Relaxed structures from a DFT study of adsorbed atomic O on the (111) surface of Rh (Fm-3m); unreconstructed, with the A step (close-packed, with a square microfacet), on the vicinal (557) surface with terraces 13.1 Å wide, one O per 8.0 Å of step

They can include metastable forms, forms that only their symmetry keeps from distorting, and reference structures, such as a clean host or a free molecule. Many lattices were held, and may come from another functional.

A slab (28 Rh atoms), relaxed in PBEsol with the first 14 atoms held:
28
Lattice="2.6686 0 0 1.3343 13.2762 0 0 0 24.2" pbc="T T F"
Rh 3.336 9.052 5.479
Rh 2.001 11.332 5.859
Rh 2.001 0.335 6.238
Rh 0.667 2.615 6.617
Rh 2.001 4.895 6.997
Rh 3.336 7.175 7.376
Rh 2.001 9.454 7.755
Rh 3.336 11.734 8.135
Rh 0.667 0.738 8.514
Rh 2.001 3.017 8.893
Rh 0.667 5.297 9.272
Rh 2.001 7.577 9.652
Rh 3.336 9.857 10.031
Rh 2.001 12.136 10.41
Rh 2.001 1.131 10.771
Rh 0.667 3.396 11.164
Rh 2.001 5.677 11.536
Rh 3.336 7.952 11.908
Rh 2.001 10.244 12.303
Rh 3.336 12.524 12.668
Rh 0.667 1.517 13.029
Rh 2.001 3.829 13.41
Rh 0.667 6.111 13.85
Rh 2.001 8.374 14.141
Rh 3.336 10.657 14.53
Rh 2.001 12.948 14.901
Rh 2.001 1.928 15.264
Rh 0.667 4.142 15.594

A slab (1 O and 84 Rh atoms), relaxed in PBEsol with the first 42 atoms held:
85
Lattice="8.0059 0 0 4.0029 13.2762 0 0 0 24.2" pbc="T T F"
Rh 3.336 9.052 5.479
Rh 6.004 9.052 5.479
Rh 8.673 9.052 5.479
Rh 4.67 11.332 5.859
Rh 7.339 11.332 5.859
Rh 10.007 11.332 5.859
Rh 2.001 0.335 6.238
Rh 4.67 0.335 6.238
Rh 7.339 0.335 6.238
Rh 3.336 2.615 6.617
Rh 6.004 2.615 6.617
Rh 8.673 2.615 6.617
Rh 2.001 4.895 6.997
Rh 4.67 4.895 6.997
Rh 7.339 4.895 6.997
Rh 3.336 7.175 7.376
Rh 6.004 7.175 7.376
Rh 8.673 7.175 7.376
Rh 4.67 9.454 7.755
Rh 7.339 9.454 7.755
Rh 10.007 9.454 7.755
Rh 6.004 11.734 8.135
Rh 8.673 11.734 8.135
Rh 11.342 11.734 8.135
Rh 0.667 0.738 8.514
Rh 3.336 0.738 8.514
Rh 6.004 0.738 8.514
Rh 2.001 3.017 8.893
Rh 4.67 3.017 8.893
Rh 7.339 3.017 8.893
Rh 3.336 5.297 9.272
Rh 6.004 5.297 9.272
Rh 8.673 5.297 9.272
Rh 4.67 7.577 9.652
Rh 7.339 7.577 9.652
Rh 10.007 7.577 9.652
Rh 3.336 9.857 10.031
Rh 6.004 9.857 10.031
Rh 8.673 9.857 10.031
Rh 4.67 12.136 10.41
Rh 7.339 12.136 10.41
Rh 10.007 12.136 10.41
Rh 2.001 1.133 10.771
Rh 4.671 1.138 10.768
Rh 7.338 1.138 10.768
Rh 3.336 3.397 11.163
Rh 6.004 3.398 11.166
Rh 8.673 3.397 11.163
Rh 2.001 5.681 11.53
Rh 4.669 5.677 11.535
Rh 7.34 5.677 11.535
Rh 3.328 7.961 11.92
Rh 6.004 7.952 11.893
Rh 8.681 7.961 11.92
Rh 4.662 10.246 12.309
Rh 7.346 10.246 12.309
Rh 10.007 10.257 12.266
Rh 6.004 12.523 12.664
Rh 8.677 12.519 12.675
Rh 11.338 12.519 12.675
Rh 0.669 1.518 13.026
Rh 3.334 1.518 13.026
Rh 6.004 1.52 13.024
Rh 2.001 3.829 13.408
Rh 4.668 3.835 13.411
Rh 7.341 3.835 13.411
Rh 3.335 6.106 13.844
Rh 6.004 6.101 13.844
Rh 8.674 6.106 13.844
Rh 4.701 8.354 14.125
Rh 7.308 8.354 14.125
Rh 10.007 8.311 14.218
Rh 6.004 10.659 14.53
Rh 3.375 10.667 14.598
Rh 8.633 10.667 14.598
Rh 4.662 12.951 14.902
Rh 7.347 12.951 14.902
Rh 10.007 12.996 14.902
Rh 2.001 1.923 15.258
Rh 4.662 1.94 15.261
Rh 7.347 1.94 15.261
Rh 3.333 4.145 15.598
Rh 6.004 4.146 15.594
Rh 8.676 4.145 15.598
O 10.007 9.693 15.623

A slab (1 O and 84 Rh atoms), relaxed in PBEsol with the first 42 atoms held:
85
Lattice="8.0059 0 0 4.0029 13.2762 0 0 0 24.2" pbc="T T F"
Rh 3.336 9.052 5.479
Rh 6.004 9.052 5.479
Rh 8.673 9.052 5.479
Rh 4.67 11.332 5.859
Rh 7.339 11.332 5.859
Rh 10.007 11.332 5.859
Rh 2.001 0.335 6.238
Rh 4.67 0.335 6.238
Rh 7.339 0.335 6.238
Rh 3.336 2.615 6.617
Rh 6.004 2.615 6.617
Rh 8.673 2.615 6.617
Rh 2.001 4.895 6.997
Rh 4.67 4.895 6.997
Rh 7.339 4.895 6.997
Rh 3.336 7.175 7.376
Rh 6.004 7.175 7.376
Rh 8.673 7.175 7.376
Rh 4.67 9.454 7.755
Rh 7.339 9.454 7.755
Rh 10.007 9.454 7.755
Rh 6.004 11.734 8.135
Rh 8.673 11.734 8.135
Rh 11.342 11.734 8.135
Rh 0.667 0.738 8.514
Rh 3.336 0.738 8.514
Rh 6.004 0.738 8.514
Rh 2.001 3.017 8.893
Rh 4.67 3.017 8.893
Rh 7.339 3.017 8.893
Rh 3.336 5.297 9.272
Rh 6.004 5.297 9.272
Rh 8.673 5.297 9.272
Rh 4.67 7.577 9.652
Rh 7.339 7.577 9.652
Rh 10.007 7.577 9.652
Rh 3.336 9.857 10.031
Rh 6.004 9.857 10.031
Rh 8.673 9.857 10.031
Rh 4.67 12.136 10.41
Rh 7.339 12.136 10.41
Rh 10.007 12.136 10.41
Rh 2.002 1.133 10.77
Rh 4.67 1.133 10.772
Rh 7.338 1.133 10.77
Rh 3.334 3.398 11.164
Rh 6.007 3.398 11.164
Rh 8.673 3.401 11.162
Rh 1.997 5.682 11.546
Rh 4.67 5.682 11.523
Rh 7.344 5.682 11.546
Rh 3.325 7.952 11.925
Rh 6.015 7.952 11.925
Rh 8.673 7.966 11.876
Rh 4.67 10.246 12.298
Rh 7.34 10.243 12.306
Rh 10.006 10.243 12.306
Rh 6.004 12.527 12.666
Rh 8.673 12.531 12.664
Rh 11.342 12.527 12.666
Rh 0.667 1.522 13.025
Rh 3.333 1.527 13.029
Rh 6.007 1.527 13.029
Rh 1.993 3.836 13.418
Rh 4.67 3.829 13.403
Rh 7.347 3.836 13.418
Rh 3.367 6.094 13.834
Rh 5.974 6.094 13.834
Rh 8.673 6.09 13.931
Rh 4.67 8.378 14.149
Rh 7.308 8.399 14.213
Rh 10.038 8.399 14.213
Rh 3.336 10.664 14.529
Rh 6.005 10.664 14.529
Rh 8.673 10.709 14.525
Rh 4.67 12.944 14.893
Rh 7.333 12.958 14.899
Rh 10.013 12.958 14.899
Rh 2.005 1.92 15.264
Rh 4.67 1.927 15.263
Rh 7.336 1.92 15.264
O 8.673 7.516 15.325
Rh 3.339 4.134 15.599
Rh 6.001 4.134 15.599
Rh 8.673 4.097 15.628

A slab (1 O and 84 Rh atoms), relaxed in PBEsol with the first 42 atoms held:
85
Lattice="8.0059 0 0 4.0029 13.2762 0 0 0 24.2" pbc="T T F"
Rh 3.336 9.052 5.479
Rh 6.004 9.052 5.479
Rh 8.673 9.052 5.479
Rh 4.67 11.332 5.859
Rh 7.339 11.332 5.859
Rh 10.007 11.332 5.859
Rh 2.001 0.335 6.238
Rh 4.67 0.335 6.238
Rh 7.339 0.335 6.238
Rh 3.336 2.615 6.617
Rh 6.004 2.615 6.617
Rh 8.673 2.615 6.617
Rh 2.001 4.895 6.997
Rh 4.67 4.895 6.997
Rh 7.339 4.895 6.997
Rh 3.336 7.175 7.376
Rh 6.004 7.175 7.376
Rh 8.673 7.175 7.376
Rh 4.67 9.454 7.755
Rh 7.339 9.454 7.755
Rh 10.007 9.454 7.755
Rh 6.004 11.734 8.135
Rh 8.673 11.734 8.135
Rh 11.342 11.734 8.135
Rh 0.667 0.738 8.514
Rh 3.336 0.738 8.514
Rh 6.004 0.738 8.514
Rh 2.001 3.017 8.893
Rh 4.67 3.017 8.893
Rh 7.339 3.017 8.893
Rh 3.336 5.297 9.272
Rh 6.004 5.297 9.272
Rh 8.673 5.297 9.272
Rh 4.67 7.577 9.652
Rh 7.339 7.577 9.652
Rh 10.007 7.577 9.652
Rh 3.336 9.857 10.031
Rh 6.004 9.857 10.031
Rh 8.673 9.857 10.031
Rh 4.67 12.136 10.41
Rh 7.339 12.136 10.41
Rh 10.007 12.136 10.41
Rh 2.001 1.134 10.769
Rh 4.671 1.135 10.769
Rh 7.338 1.135 10.769
Rh 3.337 3.4 11.166
Rh 6.004 3.405 11.165
Rh 8.671 3.4 11.166
Rh 2.001 5.675 11.534
Rh 4.664 5.682 11.552
Rh 7.344 5.682 11.552
Rh 3.333 7.959 11.898
Rh 6.004 7.954 11.902
Rh 8.676 7.959 11.898
Rh 10.007 10.238 12.308
Rh 4.67 10.252 12.297
Rh 7.339 10.252 12.297
Rh 6.004 12.53 12.664
Rh 8.675 12.528 12.665
Rh 11.339 12.528 12.665
Rh 0.666 1.517 13.028
Rh 3.337 1.517 13.028
Rh 6.004 1.525 13.028
Rh 2.001 3.802 13.422
Rh 4.663 3.838 13.413
Rh 7.346 3.838 13.413
Rh 6.004 6.123 13.847
Rh 3.363 6.107 13.921
Rh 8.646 6.107 13.921
Rh 4.709 8.405 14.139
Rh 7.3 8.405 14.139
Rh 10.007 8.414 14.202
Rh 3.329 10.655 14.518
Rh 6.004 10.672 14.529
Rh 8.68 10.655 14.518
Rh 4.666 12.937 14.898
Rh 7.343 12.937 14.898
Rh 10.007 12.952 14.901
O 10.007 6.739 15.24
Rh 2.001 1.894 15.268
Rh 4.676 1.915 15.262
Rh 7.333 1.915 15.262
Rh 3.345 4.071 15.625
Rh 6.004 4.136 15.596
Rh 8.663 4.071 15.625

A slab (1 O and 84 Rh atoms), relaxed in PBEsol with the first 42 atoms held:
85
Lattice="8.0059 0 0 4.0029 13.2762 0 0 0 24.2" pbc="T T F"
Rh 3.336 9.052 5.479
Rh 6.004 9.052 5.479
Rh 8.673 9.052 5.479
Rh 4.67 11.332 5.859
Rh 7.339 11.332 5.859
Rh 10.007 11.332 5.859
Rh 2.001 0.335 6.238
Rh 4.67 0.335 6.238
Rh 7.339 0.335 6.238
Rh 3.336 2.615 6.617
Rh 6.004 2.615 6.617
Rh 8.673 2.615 6.617
Rh 2.001 4.895 6.997
Rh 4.67 4.895 6.997
Rh 7.339 4.895 6.997
Rh 3.336 7.175 7.376
Rh 6.004 7.175 7.376
Rh 8.673 7.175 7.376
Rh 4.67 9.454 7.755
Rh 7.339 9.454 7.755
Rh 10.007 9.454 7.755
Rh 6.004 11.734 8.135
Rh 8.673 11.734 8.135
Rh 11.342 11.734 8.135
Rh 0.667 0.738 8.514
Rh 3.336 0.738 8.514
Rh 6.004 0.738 8.514
Rh 2.001 3.017 8.893
Rh 4.67 3.017 8.893
Rh 7.339 3.017 8.893
Rh 3.336 5.297 9.272
Rh 6.004 5.297 9.272
Rh 8.673 5.297 9.272
Rh 4.67 7.577 9.652
Rh 7.339 7.577 9.652
Rh 10.007 7.577 9.652
Rh 3.336 9.857 10.031
Rh 6.004 9.857 10.031
Rh 8.673 9.857 10.031
Rh 4.67 12.136 10.41
Rh 7.339 12.136 10.41
Rh 10.007 12.136 10.41
Rh 7.339 1.126 10.743
Rh 1.996 1.129 10.779
Rh 4.676 1.129 10.779
Rh 3.336 3.393 11.164
Rh 6.009 3.391 11.166
Rh 8.669 3.391 11.166
Rh 2.006 5.683 11.543
Rh 4.666 5.683 11.543
Rh 7.339 5.679 11.533
Rh 3.336 7.97 11.89
Rh 6.002 7.954 11.906
Rh 8.675 7.954 11.906
Rh 4.67 10.247 12.301
Rh 7.339 10.245 12.299
Rh 10.007 10.247 12.301
Rh 6.002 12.527 12.672
Rh 8.676 12.527 12.672
Rh 11.342 12.535 12.668
Rh 3.336 1.52 13.029
Rh 0.675 1.525 13.052
Rh 5.996 1.525 13.052
Rh 2.001 3.83 13.398
Rh 4.67 3.83 13.398
Rh 7.339 3.832 13.404
Rh 6.002 6.119 13.849
Rh 8.675 6.119 13.849
Rh 3.336 6.099 13.877
Rh 4.666 8.368 14.136
Rh 7.339 8.373 14.135
Rh 10.011 8.368 14.136
Rh 3.336 10.657 14.529
Rh 5.994 10.651 14.528
Rh 8.684 10.651 14.528
Rh 7.339 12.889 14.892
Rh 4.671 12.958 14.901
Rh 10.007 12.958 14.901
Rh 1.985 1.908 15.349
Rh 4.686 1.908 15.349
Rh 7.339 1.942 15.263
Rh 3.336 4.144 15.594
Rh 6.046 4.196 15.585
Rh 8.631 4.196 15.585
O 3.336 2.469 16.694

A slab (1 O and 84 Rh atoms), relaxed in PBEsol with the first 42 atoms held:
85
Lattice="8.0059 0 0 4.0029 13.2762 0 0 0 24.2" pbc="T T F"
Rh 3.336 9.052 5.479
Rh 6.004 9.052 5.479
Rh 8.673 9.052 5.479
Rh 4.67 11.332 5.859
Rh 7.339 11.332 5.859
Rh 10.007 11.332 5.859
Rh 2.001 0.335 6.238
Rh 4.67 0.335 6.238
Rh 7.339 0.335 6.238
Rh 3.336 2.615 6.617
Rh 6.004 2.615 6.617
Rh 8.673 2.615 6.617
Rh 2.001 4.895 6.997
Rh 4.67 4.895 6.997
Rh 7.339 4.895 6.997
Rh 3.336 7.175 7.376
Rh 6.004 7.175 7.376
Rh 8.673 7.175 7.376
Rh 4.67 9.454 7.755
Rh 7.339 9.454 7.755
Rh 10.007 9.454 7.755
Rh 6.004 11.734 8.135
Rh 8.673 11.734 8.135
Rh 11.342 11.734 8.135
Rh 0.667 0.738 8.514
Rh 3.336 0.738 8.514
Rh 6.004 0.738 8.514
Rh 2.001 3.017 8.893
Rh 4.67 3.017 8.893
Rh 7.339 3.017 8.893
Rh 3.336 5.297 9.272
Rh 6.004 5.297 9.272
Rh 8.673 5.297 9.272
Rh 4.67 7.577 9.652
Rh 7.339 7.577 9.652
Rh 10.007 7.577 9.652
Rh 3.336 9.857 10.031
Rh 6.004 9.857 10.031
Rh 8.673 9.857 10.031
Rh 4.67 12.136 10.41
Rh 7.339 12.136 10.41
Rh 10.007 12.136 10.41
Rh 2.001 1.131 10.772
Rh 4.671 1.129 10.772
Rh 7.337 1.129 10.772
Rh 6.004 3.395 11.148
Rh 3.342 3.394 11.162
Rh 8.666 3.394 11.162
Rh 2.001 5.684 11.532
Rh 4.669 5.677 11.538
Rh 7.339 5.677 11.538
Rh 3.335 7.955 11.912
Rh 6.004 7.951 11.912
Rh 8.674 7.955 11.912
Rh 4.669 10.244 12.302
Rh 7.34 10.244 12.302
Rh 10.007 10.244 12.3
Rh 6.004 12.523 12.667
Rh 8.67 12.525 12.671
Rh 11.345 12.525 12.671
Rh 0.681 1.527 13.045
Rh 3.322 1.527 13.045
Rh 6.004 1.523 13.016
Rh 2.001 3.839 13.371
Rh 4.662 3.829 13.414
Rh 7.347 3.829 13.414
Rh 6.004 6.108 13.846
Rh 3.333 6.106 13.856
Rh 8.676 6.106 13.856
Rh 4.669 8.373 14.141
Rh 7.339 8.373 14.141
Rh 10.007 8.373 14.141
Rh 6.004 10.65 14.527
Rh 3.335 10.661 14.527
Rh 8.673 10.661 14.527
Rh 10.007 12.933 14.898
Rh 4.675 12.956 14.905
Rh 7.334 12.956 14.905
Rh 4.705 1.914 15.249
Rh 7.304 1.914 15.249
Rh 2.001 1.914 15.345
Rh 3.395 4.19 15.637
Rh 6.004 4.151 15.593
Rh 8.613 4.19 15.637
O 2.001 3.388 16.74

A slab (1 O and 84 Rh atoms), relaxed in PBEsol with the first 42 atoms held:
85
Lattice="8.0059 0 0 4.0029 13.2762 0 0 0 24.2" pbc="T T F"
Rh 3.336 9.052 5.479
Rh 6.004 9.052 5.479
Rh 8.673 9.052 5.479
Rh 4.67 11.332 5.859
Rh 7.339 11.332 5.859
Rh 10.007 11.332 5.859
Rh 2.001 0.335 6.238
Rh 4.67 0.335 6.238
Rh 7.339 0.335 6.238
Rh 3.336 2.615 6.617
Rh 6.004 2.615 6.617
Rh 8.673 2.615 6.617
Rh 2.001 4.895 6.997
Rh 4.67 4.895 6.997
Rh 7.339 4.895 6.997
Rh 3.336 7.175 7.376
Rh 6.004 7.175 7.376
Rh 8.673 7.175 7.376
Rh 4.67 9.454 7.755
Rh 7.339 9.454 7.755
Rh 10.007 9.454 7.755
Rh 6.004 11.734 8.135
Rh 8.673 11.734 8.135
Rh 11.342 11.734 8.135
Rh 0.667 0.738 8.514
Rh 3.336 0.738 8.514
Rh 6.004 0.738 8.514
Rh 2.001 3.017 8.893
Rh 4.67 3.017 8.893
Rh 7.339 3.017 8.893
Rh 3.336 5.297 9.272
Rh 6.004 5.297 9.272
Rh 8.673 5.297 9.272
Rh 4.67 7.577 9.652
Rh 7.339 7.577 9.652
Rh 10.007 7.577 9.652
Rh 3.336 9.857 10.031
Rh 6.004 9.857 10.031
Rh 8.673 9.857 10.031
Rh 4.67 12.136 10.41
Rh 7.339 12.136 10.41
Rh 10.007 12.136 10.41
Rh 2.001 1.133 10.772
Rh 4.67 1.13 10.772
Rh 7.338 1.13 10.772
Rh 6.004 3.391 11.131
Rh 3.34 3.395 11.168
Rh 8.668 3.395 11.168
Rh 2.001 5.674 11.538
Rh 4.675 5.67 11.534
Rh 7.334 5.67 11.534
Rh 3.334 7.95 11.913
Rh 8.675 7.95 11.913
Rh 6.004 7.951 11.91
Rh 4.669 10.244 12.301
Rh 7.34 10.244 12.301
Rh 10.007 10.244 12.301
Rh 6.004 12.525 12.669
Rh 8.676 12.527 12.667
Rh 11.339 12.527 12.667
Rh 0.665 1.521 13.033
Rh 3.338 1.521 13.033
Rh 6.004 1.534 13.029
Rh 2.001 3.831 13.397
Rh 4.661 3.835 13.425
Rh 7.348 3.835 13.425
Rh 3.344 6.103 13.834
Rh 6.004 6.116 13.845
Rh 8.665 6.103 13.834
Rh 4.669 8.378 14.14
Rh 7.34 8.378 14.14
Rh 10.007 8.371 14.141
Rh 3.335 10.661 14.527
Rh 6.004 10.655 14.524
Rh 8.674 10.661 14.527
Rh 4.655 12.947 14.9
Rh 7.354 12.947 14.9
Rh 10.007 12.946 14.902
Rh 2.001 1.883 15.248
Rh 4.66 1.951 15.265
Rh 7.349 1.951 15.265
Rh 6.004 4.15 15.591
Rh 3.382 4.195 15.693
Rh 8.626 4.195 15.693
O 2.001 4.625 16.867

A slab (1 O and 84 Rh atoms), relaxed in PBEsol with the first 42 atoms held:
85
Lattice="8.0059 0 0 4.0029 13.2762 0 0 0 24.2" pbc="T T F"
Rh 3.336 9.052 5.479
Rh 6.004 9.052 5.479
Rh 8.673 9.052 5.479
Rh 4.67 11.332 5.859
Rh 7.339 11.332 5.859
Rh 10.007 11.332 5.859
Rh 2.001 0.335 6.238
Rh 4.67 0.335 6.238
Rh 7.339 0.335 6.238
Rh 3.336 2.615 6.617
Rh 6.004 2.615 6.617
Rh 8.673 2.615 6.617
Rh 2.001 4.895 6.997
Rh 4.67 4.895 6.997
Rh 7.339 4.895 6.997
Rh 3.336 7.175 7.376
Rh 6.004 7.175 7.376
Rh 8.673 7.175 7.376
Rh 4.67 9.454 7.755
Rh 7.339 9.454 7.755
Rh 10.007 9.454 7.755
Rh 6.004 11.734 8.135
Rh 8.673 11.734 8.135
Rh 11.342 11.734 8.135
Rh 0.667 0.738 8.514
Rh 3.336 0.738 8.514
Rh 6.004 0.738 8.514
Rh 2.001 3.017 8.893
Rh 4.67 3.017 8.893
Rh 7.339 3.017 8.893
Rh 3.336 5.297 9.272
Rh 6.004 5.297 9.272
Rh 8.673 5.297 9.272
Rh 4.67 7.577 9.652
Rh 7.339 7.577 9.652
Rh 10.007 7.577 9.652
Rh 3.336 9.857 10.031
Rh 6.004 9.857 10.031
Rh 8.673 9.857 10.031
Rh 4.67 12.136 10.41
Rh 7.339 12.136 10.41
Rh 10.007 12.136 10.41
Rh 2 1.134 10.769
Rh 4.672 1.134 10.769
Rh 7.339 1.142 10.769
Rh 3.336 3.398 11.163
Rh 6.003 3.396 11.165
Rh 8.674 3.396 11.165
Rh 2.001 5.679 11.532
Rh 4.671 5.679 11.532
Rh 7.339 5.675 11.533
Rh 3.336 7.953 11.908
Rh 6.002 7.958 11.901
Rh 8.675 7.958 11.901
Rh 7.339 10.245 12.293
Rh 4.647 10.251 12.337
Rh 10.031 10.251 12.337
Rh 6.003 12.525 12.669
Rh 8.674 12.525 12.669
Rh 11.342 12.496 12.697
Rh 0.665 1.516 13.024
Rh 3.336 1.521 13.026
Rh 6.007 1.516 13.024
Rh 2.003 3.834 13.407
Rh 4.668 3.834 13.407
Rh 7.339 3.833 13.406
Rh 3.336 6.104 13.847
Rh 6.006 6.109 13.846
Rh 8.672 6.109 13.846
Rh 4.683 8.336 14.132
Rh 9.994 8.336 14.132
Rh 7.339 8.369 14.129
Rh 6.044 10.659 14.528
Rh 8.634 10.659 14.528
Rh 3.336 10.64 14.641
Rh 4.687 12.985 14.904
Rh 7.339 12.959 14.905
Rh 9.99 12.985 14.904
Rh 2.001 1.939 15.26
Rh 4.67 1.939 15.26
Rh 7.339 1.943 15.258
Rh 3.336 4.147 15.597
Rh 6.006 4.154 15.592
Rh 8.672 4.154 15.592
O 3.336 10.352 16.361

A slab (1 O and 84 Rh atoms), relaxed in PBEsol with the first 42 atoms held:
85
Lattice="8.0059 0 0 4.0029 13.2762 0 0 0 24.2" pbc="T T F"
Rh 3.336 9.052 5.479
Rh 6.004 9.052 5.479
Rh 8.673 9.052 5.479
Rh 4.67 11.332 5.859
Rh 7.339 11.332 5.859
Rh 10.007 11.332 5.859
Rh 2.001 0.335 6.238
Rh 4.67 0.335 6.238
Rh 7.339 0.335 6.238
Rh 3.336 2.615 6.617
Rh 6.004 2.615 6.617
Rh 8.673 2.615 6.617
Rh 2.001 4.895 6.997
Rh 4.67 4.895 6.997
Rh 7.339 4.895 6.997
Rh 3.336 7.175 7.376
Rh 6.004 7.175 7.376
Rh 8.673 7.175 7.376
Rh 4.67 9.454 7.755
Rh 7.339 9.454 7.755
Rh 10.007 9.454 7.755
Rh 6.004 11.734 8.135
Rh 8.673 11.734 8.135
Rh 11.342 11.734 8.135
Rh 0.667 0.738 8.514
Rh 3.336 0.738 8.514
Rh 6.004 0.738 8.514
Rh 2.001 3.017 8.893
Rh 4.67 3.017 8.893
Rh 7.339 3.017 8.893
Rh 3.336 5.297 9.272
Rh 6.004 5.297 9.272
Rh 8.673 5.297 9.272
Rh 4.67 7.577 9.652
Rh 7.339 7.577 9.652
Rh 10.007 7.577 9.652
Rh 3.336 9.857 10.031
Rh 6.004 9.857 10.031
Rh 8.673 9.857 10.031
Rh 4.67 12.136 10.41
Rh 7.339 12.136 10.41
Rh 10.007 12.136 10.41
Rh 1.998 1.139 10.777
Rh 4.67 1.136 10.768
Rh 7.343 1.139 10.777
Rh 3.335 3.401 11.162
Rh 6.006 3.401 11.162
Rh 8.673 3.414 11.155
Rh 2.001 5.681 11.535
Rh 4.67 5.682 11.534
Rh 7.339 5.681 11.535
Rh 3.333 7.96 11.907
Rh 6.007 7.96 11.907
Rh 8.673 7.962 11.908
Rh 4.67 10.253 12.297
Rh 7.327 10.254 12.32
Rh 10.019 10.254 12.32
Rh 6.004 12.528 12.661
Rh 8.673 12.528 12.669
Rh 11.342 12.528 12.661
Rh 0.667 1.503 13.041
Rh 3.333 1.525 13.027
Rh 6.007 1.525 13.027
Rh 2 3.832 13.405
Rh 4.67 3.838 13.408
Rh 7.34 3.832 13.405
Rh 3.328 6.109 13.845
Rh 6.013 6.109 13.845
Rh 8.673 6.114 13.854
Rh 4.67 8.323 14.13
Rh 7.326 8.377 14.134
Rh 10.02 8.377 14.134
Rh 8.673 10.664 14.52
Rh 3.305 10.633 14.614
Rh 6.035 10.633 14.614
Rh 7.375 12.981 14.903
Rh 9.971 12.981 14.903
Rh 4.67 12.953 14.99
Rh 1.995 1.929 15.255
Rh 7.345 1.929 15.255
Rh 4.67 1.952 15.264
Rh 3.33 4.147 15.593
Rh 6.01 4.147 15.593
Rh 8.673 4.148 15.594
O 4.67 11.204 15.924
